Relaxed crystal structures

Ga2SnO3 (P-3m1), relaxed in r2SCAN+rVV10:
{"group": "P-3m1", "cell": {"a": 3.092, "c": 11.732}, "sites": [["Ga", "2c", 0, 0, 0.3517], ["Sn", "1a", 0, 0, 0], ["O", "1b", 0, 0, 0.5], ["O", "2d", "1/3", "2/3", 0.2974]]}

Ga2SnO3 (P2/m), relaxed in r2SCAN+rVV10:
{"group": "P2/m", "cell": {"a": 5.699, "b": 2.992, "c": 10.212, "beta": 94.99}, "sites": [["Ga", "2m", 0.7695, 0, 0.1132], ["Ga", "2n", 0.2786, 0.5, 0.1801], ["O", "2m", 0.0607, 0, 0.2089], ["O", "2n", 0.7569, 0.5, 0.0085], ["O", "2m", 0.4998, 0, 0.1992], ["Sn", "1h", 0.5, 0.5, 0.5], ["Sn", "1c", 0, 0, 0.5]]}

Ga2SnO3 (R-3), relaxed in r2SCAN+rVV10:
{"group": "R-3", "cell": {"a": 5.182, "c": 26.368}, "sites": [["Ga", "6c", 0, 0, 0.2869], ["Ga", "6c", 0, 0, 0.3791], ["Sn", "6c", 0, 0, 0.1207], ["O", "18f", 0.3405, -0.0011, 0.0765]]}

Ga2SnO3 (P21/m), relaxed in r2SCAN+rVV10:
{"group": "P2_1/m", "cell": {"a": 6.978, "b": 3.92, "c": 6.396, "beta": 89.5}, "sites": [["Ga", "2e", 0.1289, 0.25, 0.8886], ["Ga", "2e", 0.1153, 0.25, 0.3571], ["Sn", "2e", 0.4996, 0.25, 0.2537], ["O", "2e", 0.9319, 0.25, 0.1046], ["O", "2e", 0.3945, 0.25, 0.9158], ["O", "2e", 1.0008, 0.25, 0.6322]]}

Ga2SnO3 (P21), relaxed in r2SCAN+rVV10:
{"group": "P2_1", "cell": {"a": 5.801, "b": 3.039, "c": 54.588, "beta": 92.8}, "sites": [["Ga", "2a", 0.6576, 0.2495, 0.074], ["Ga", "2a", 0.1405, 0.2495, 0.0345], ["Ga", "2a", 0.1494, 0.7495, 0.0887], ["Ga", "2a", 0.6489, 0.7495, 0.0198], ["Ga", "2a", 0.456, 0.7495, 0.1826], ["Ga", "2a", 0.9385, 0.7495, 0.1429], ["Ga", "2a", 0.949, 0.2495, 0.1971], ["Ga", "2a", 0.447, 0.2495, 0.1283], ["Ga", "2a", 0.2528, 0.25, 0.2919], ["Ga", "2a", 0.7345, 0.2492, 0.2507], ["Ga", "2a", 0.7598, 0.7487, 0.3044], ["Ga", "2a", 0.2434, 0.7495, 0.2371], ["O", "2a", 0.9418, 0.2495, 0.0902], ["O", "2a", 0.8564, 0.2495, 0.0183], ["O", "2a", 0.6422, 0.7495, 0.0551], ["O", "2a", 0.156, 0.7495, 0.0534], ["O", "2a", 0.3916, 0.2495, 0.0918], ["O", "2a", 0.4065, 0.2495, 0.0167], ["O", "2a", 0.7403, 0.7495, 0.1988], ["O", "2a", 0.6543, 0.7495, 0.1268], ["O", "2a", 0.4408, 0.2495, 0.1636], ["O", "2a", 0.9537, 0.2495, 0.1618], ["O", "2a", 0.1892, 0.7495, 0.2002], ["O", "2a", 0.2048, 0.7495, 0.1252], ["O", "2a", 0.5435, 0.2498, 0.3078], ["O", "2a", 0.4496, 0.2495, 0.235], ["O", "2a", 0.2411, 0.7499, 0.2726], ["O", "2a", 0.7493, 0.7492, 0.2695], ["O", "2a", 0.9812, 0.2491, 0.3088], ["O", "2a", 1.0035, 0.2495, 0.2337], ["Sn", "2a", 0.6826, 0.8774, 0.364], ["Sn", "2a", 0.1831, 1.0959, 0.3646], ["Sn", "2a", 0.7112, 0.6819, 0.4177], ["Sn", "2a", 0.2116, 0.3892, 0.4179], ["Sn", "2a", 0.7372, 0.8834, 0.4727], ["Sn", "2a", 0.2375, 1.1851, 0.4733]]}

Ga2SnO3 (P2/m), relaxed in r2SCAN+rVV10:
{"group": "P2/m", "cell": {"a": 5.804, "b": 3.033, "c": 54.607, "beta": 92.88}, "sites": [["Ga", "2m", 0.7589, 0, 0.0198], ["Ga", "2n", 0.2508, 0.5, 0.0345], ["Ga", "2n", 0.5586, 0.5, 0.1284], ["Ga", "2n", 0.0409, 0.5, 0.0888], ["Ga", "2m", 0.0507, 0, 0.143], ["Ga", "2m", 0.549, 0, 0.0741], ["Ga", "2m", 0.3582, 0, 0.237], ["Ga", "2m", 0.8404, 0, 0.1972], ["Ga", "2n", 0.8515, 0.5, 0.2514], ["Ga", "2n", 0.3485, 0.5, 0.1827], ["Ga", "2n", 0.6382, 0.5, 0.3055], ["Ga", "2m", 0.145, 0, 0.2917], ["O", "2m", 0.0431, 0, 0.0359], ["O", "2n", 0.7431, 0.5, 0.0008], ["O", "2m", 0.4932, 0, 0.0376], ["O", "2n", 0.8429, 0.5, 0.1445], ["O", "2n", 0.7566, 0.5, 0.0726], ["O", "2m", 0.5429, 0, 0.1094], ["O", "2m", 0.0566, 0, 0.1077], ["O", "2n", 0.2929, 0.5, 0.1461], ["O", "2n", 0.3066, 0.5, 0.071], ["O", "2m", 0.6429, 0, 0.2532], ["O", "2m", 0.556, 0, 0.1812], ["O", "2n", 0.3427, 0.5, 0.218], ["O", "2n", 0.8562, 0.5, 0.2162], ["O", "2m", 0.0924, 0, 0.2548], ["O", "2m", 0.1064, 0, 0.1796], ["O", "2n", 0.352, 0.5, 0.2897], ["O", "2m", 0.6571, 0, 0.324], ["O", "2n", 0.906, 0.5, 0.2881], ["Sn", "2m", 0.1519, 0, 0.3467], ["Sn", "2m", 0.6586, 0, 0.3657], ["Sn", "2m", 0.174, 0, 0.4032], ["Sn", "2m", 0.6855, 0, 0.4248], ["Sn", "2m", 0.2198, 0, 0.4613], ["Sn", "2m", 0.7326, 0, 0.4818]]}

Ga2SnO3 (P-1), relaxed in r2SCAN+rVV10:
{"group": "P-1", "cell": {"a": 5.827, "b": 3.052, "c": 53.829, "alpha": 91.1, "beta": 93.21, "gamma": 89.98}, "sites": [["Ga", "2i", 0.76, 0.0069, 0.0201], ["Ga", "2i", 0.252, 0.5117, 0.0347], ["Ga", "2i", 0.5639, 0.5438, 0.1296], ["Ga", "2i", 0.0438, 0.53, 0.0894], ["Ga", "2i", 0.056, 0.0486, 0.1442], ["Ga", "2i", 0.5518, 0.0252, 0.0748], ["Ga", "2i", 0.3676, 0.0807, 0.2392], ["Ga", "2i", 0.8472, 0.0669, 0.1988], ["Ga", "2i", 0.8617, 0.5856, 0.2535], ["Ga", "2i", 0.3553, 0.5621, 0.1843], ["Ga", "2i", 0.648, 0.5992, 0.3077], ["Ga", "2i", 0.1544, 0.1, 0.2944], ["O", "2i", 0.0455, 0.0123, 0.0363], ["O", "2i", 0.7434, 0.5004, 0.001], ["O", "2i", 0.4942, 0.0127, 0.0378], ["O", "2i", 0.8493, 0.5492, 0.1458], ["O", "2i", 0.7582, 0.5246, 0.0733], ["O", "2i", 0.5473, 0.0373, 0.1105], ["O", "2i", 0.0603, 0.0365, 0.1085], ["O", "2i", 0.298, 0.5496, 0.1473], ["O", "2i", 0.3096, 0.5242, 0.0717], ["O", "2i", 0.6534, 0.0864, 0.2555], ["O", "2i", 0.5616, 0.0615, 0.1827], ["O", "2i", 0.3514, 0.5742, 0.2201], ["O", "2i", 0.8636, 0.5734, 0.2179], ["O", "2i", 0.1014, 0.0865, 0.2569], ["O", "2i", 0.1135, 0.0611, 0.1812], ["O", "2i", 0.3592, 0.5987, 0.2923], ["O", "2i", 0.6675, 0.1053, 0.3261], ["O", "2i", 0.918, 0.5977, 0.2907], ["Sn", "2i", 0.1717, 0.1393, 0.3526], ["Sn", "2i", 0.6793, 1.0903, 0.3677], ["Sn", "2i", 0.2037, 0.3334, 0.4109], ["Sn", "2i", 0.7093, 0.5502, 0.4218], ["Sn", "2i", 0.2331, 0.1048, 0.4669], ["Sn", "2i", 0.7377, 0.8774, 0.4758]]}

Ga2SnO3 (Pm), relaxed in r2SCAN+rVV10:
{"group": "Pm", "cell": {"a": 5.78, "b": 3.023, "c": 60.391, "beta": 94.26}, "sites": [["Ga", "1a", 0.7589, 0, 0.0182], ["Ga", "1b", 0.2545, 0.5, 0.0317], ["Ga", "1b", 0.5852, 0.5, 0.1169], ["Ga", "1b", 0.0587, 0.5, 0.0812], ["Ga", "1a", 0.0807, 0, 0.1305], ["Ga", "1a", 0.5627, 0, 0.0677], ["Ga", "1a", 0.4105, 0, 0.2157], ["Ga", "1a", 0.8853, 0, 0.1801], ["Ga", "1b", 0.9058, 0.5, 0.2294], ["Ga", "1b", 0.3891, 0.5, 0.1664], ["Ga", "1b", 0.7122, 0.5, 0.2798], ["Ga", "1a", 0.2128, 0, 0.2655], ["Ga", "1a", 0.2323, 0, 0.9825], ["Ga", "1b", 0.7363, 0.5, 0.9689], ["Ga", "1b", 0.406, 0.5, 0.8837], ["Ga", "1b", 0.9326, 0.5, 0.9195], ["Ga", "1a", 0.9098, 0, 0.8702], ["Ga", "1a", 0.4282, 0, 0.933], ["Ga", "1a", 0.5794, 0, 0.7849], ["Ga", "1a", 0.1066, 0, 0.8208], ["Ga", "1b", 0.082, 0.5, 0.7716], ["Ga", "1b", 0.6021, 0.5, 0.8342], ["Ga", "1b", 0.2834, 0.5, 0.7228], ["Ga", "1a", 0.7778, 0, 0.7352], ["Ga", "1b", 0.7539, 0.5, 0.6853], ["Ga", "1a", 0.2443, 0, 0.6742], ["O", "1a", 0.0465, 0, 0.0331], ["O", "1b", 0.7386, 0.5, 0.001], ["O", "1a", 0.4983, 0, 0.0346], ["O", "1b", 0.8728, 0.5, 0.1318], ["O", "1b", 0.7708, 0.5, 0.0665], ["O", "1a", 0.5649, 0, 0.0997], ["O", "1a", 0.0789, 0, 0.0985], ["O", "1b", 0.3247, 0.5, 0.1333], ["O", "1b", 0.3193, 0.5, 0.0649], ["O", "1a", 0.6983, 0, 0.2305], ["O", "1a", 0.5974, 0, 0.1653], ["O", "1b", 0.3903, 0.5, 0.1985], ["O", "1b", 0.9062, 0.5, 0.1974], ["O", "1a", 0.1532, 0, 0.2325], ["O", "1a", 0.1455, 0, 0.1637], ["O", "1b", 0.4238, 0.5, 0.2652], ["O", "1a", 0.7571, 0, 0.297], ["O", "1b", 0.9682, 0.5, 0.2623], ["O", "1a", 0.9444, 0, 0.9677], ["O", "1b", 0.2525, 0.5, 0.9997], ["O", "1a", 0.493, 0, 0.9662], ["O", "1b", 0.118, 0.5, 0.869], ["O", "1b", 0.2202, 0.5, 0.9343], ["O", "1a", 0.4261, 0, 0.901], ["O", "1a", 0.9123, 0, 0.9023], ["O", "1b", 0.6668, 0.5, 0.8674], ["O", "1b", 0.6719, 0.5, 0.9358], ["O", "1a", 0.2913, 0, 0.7701], ["O", "1a", 0.3942, 0, 0.8356], ["O", "1b", 0.5993, 0.5, 0.8022], ["O", "1b", 0.0866, 0.5, 0.8036], ["O", "1a", 0.8414, 0, 0.7688], ["O", "1a", 0.8455, 0, 0.8371], ["O", "1b", 0.5716, 0.5, 0.7373], ["O", "1a", 0.2649, 0, 0.7058], ["O", "1b", 0.0187, 0.5, 0.7384], ["O", "1b", 0.4603, 0.5, 0.6706], ["O", "1a", 0.7697, 0, 0.7029], ["O", "1b", 0.0228, 0.5, 0.6703], ["Sn", "1a", 0.1431, 0, 0.3119], ["Sn", "1a", 0.0968, 0, 0.3615], ["Sn", "1a", 0.104, 0, 0.4144], ["Sn", "1a", 0.1145, 0, 0.4665], ["Sn", "1a", 0.1419, 0, 0.5184], ["Sn", "1a", 0.1615, 0, 0.5705], ["Sn", "1a", 0.1952, 0, 0.6205], ["Sn", "1a", 0.5971, 0, 0.3436], ["Sn", "1a", 0.5921, 0, 0.3944], ["Sn", "1a", 0.6045, 0, 0.4474], ["Sn", "1a", 0.6302, 0, 0.499], ["Sn", "1a", 0.6494, 0, 0.5523], ["Sn", "1a", 0.6837, 0, 0.6035]]}

Ga2SnO3 (C2/m), relaxed in r2SCAN+rVV10:
{"group": "C2/m", "cell": {"a": 12.114, "b": 3.046, "c": 35.499, "beta": 100.82}, "sites": [["Ga", "4i", -0.0005, 0, 0.2278], ["Ga", "4i", 0.0706, 0, 0.6289], ["Ga", "4i", 0.133, 0, 0.5329], ["Ga", "4i", 0.2016, 0, 0.3891], ["Ga", "4i", 0.2732, 0, 0.7921], ["Ga", "4i", 0.3362, 0, 0.6946], ["Ga", "4i", 0.4052, 0, 0.5509], ["Ga", "4i", 0.3908, 0, 0.2872], ["Sn", "4i", 0.2846, 0, 0.8683], ["Sn", "4i", 0.3401, 0, 0.9551], ["Sn", "4i", 0.3958, 0, 0.0411], ["Sn", "4i", 0.5499, 0, 0.8644], ["O", "4i", 0.0604, 0, 0.6797], ["O", "4i", 0.0582, 0, 0.4091], ["O", "4i", 0.1451, 0, 0.7529], ["O", "4i", 0.1436, 0, 0.4821], ["O", "4i", 0.1494, 0, 0.2176], ["O", "4i", 0.2618, 0, 0.5709], ["O", "4i", 0.2402, 0, 0.297], ["O", "4i", 0.3472, 0, 0.6439], ["O", "4i", 0.3526, 0, 0.3794], ["O", "4i", 0.4652, 0, 0.7325], ["O", "4i", 0.4438, 0, 0.4588], ["O", "4i", 0.5459, 0, 0.8059]]}

Ga2SnO3 (C2/m), no spin, relaxed in r2SCAN+rVV10:
{"group": "C2/m", "cell": {"a": 12.114, "b": 3.045, "c": 52.268, "beta": 93.83}, "sites": [["Ga", "4i", 0.1213, 0, 0.022], ["Ga", "4i", 0.387, 0, 0.034], ["Ga", "4i", 0.7589, 0, 0.0742], ["Ga", "4i", 0.0246, 0, 0.0861], ["Ga", "4i", 0.2672, 0, 0.1302], ["Ga", "4i", 0.5329, 0, 0.1422], ["Ga", "4i", 0.9047, 0, 0.1823], ["Ga", "4i", 0.1705, 0, 0.1943], ["Ga", "4i", 0.4127, 0, 0.2383], ["Ga", "4i", 0.679, 0, 0.2504], ["Ga", "4i", 0.0495, 0, 0.2902], ["Ga", "4i", 0.3149, 0, 0.3034], ["O", "4i", 0.85, 0, 0.0119], ["O", "4i", 0.5415, 0, 0.0275], ["O", "4i", 0.2365, 0, 0.0474], ["O", "4i", 0.9094, 0, 0.0608], ["O", "4i", 0.6044, 0, 0.0806], ["O", "4i", 0.2959, 0, 0.0962], ["O", "4i", 0.9959, 0, 0.1201], ["O", "4i", 0.6874, 0, 0.1357], ["O", "4i", 0.3824, 0, 0.1555], ["O", "4i", 0.0552, 0, 0.1689], ["O", "4i", 0.7503, 0, 0.1888], ["O", "4i", 0.4417, 0, 0.2044], ["O", "4i", 0.142, 0, 0.2283], ["O", "4i", 0.8332, 0, 0.2439], ["O", "4i", 0.5281, 0, 0.2636], ["O", "4i", 0.2007, 0, 0.2772], ["O", "4i", 0.8958, 0, 0.2969], ["O", "4i", 0.5829, 0, 0.3128], ["Sn", "4i", 0.2975, 0, 0.3541], ["Sn", "4i", 0.5627, 0, 0.3517], ["Sn", "4i", 0.3409, 0, 0.4115], ["Sn", "4i", 0.5986, 0, 0.4153], ["Sn", "4i", 0.3611, 0, 0.4698], ["Sn", "4i", 0.6212, 0, 0.4722]]}
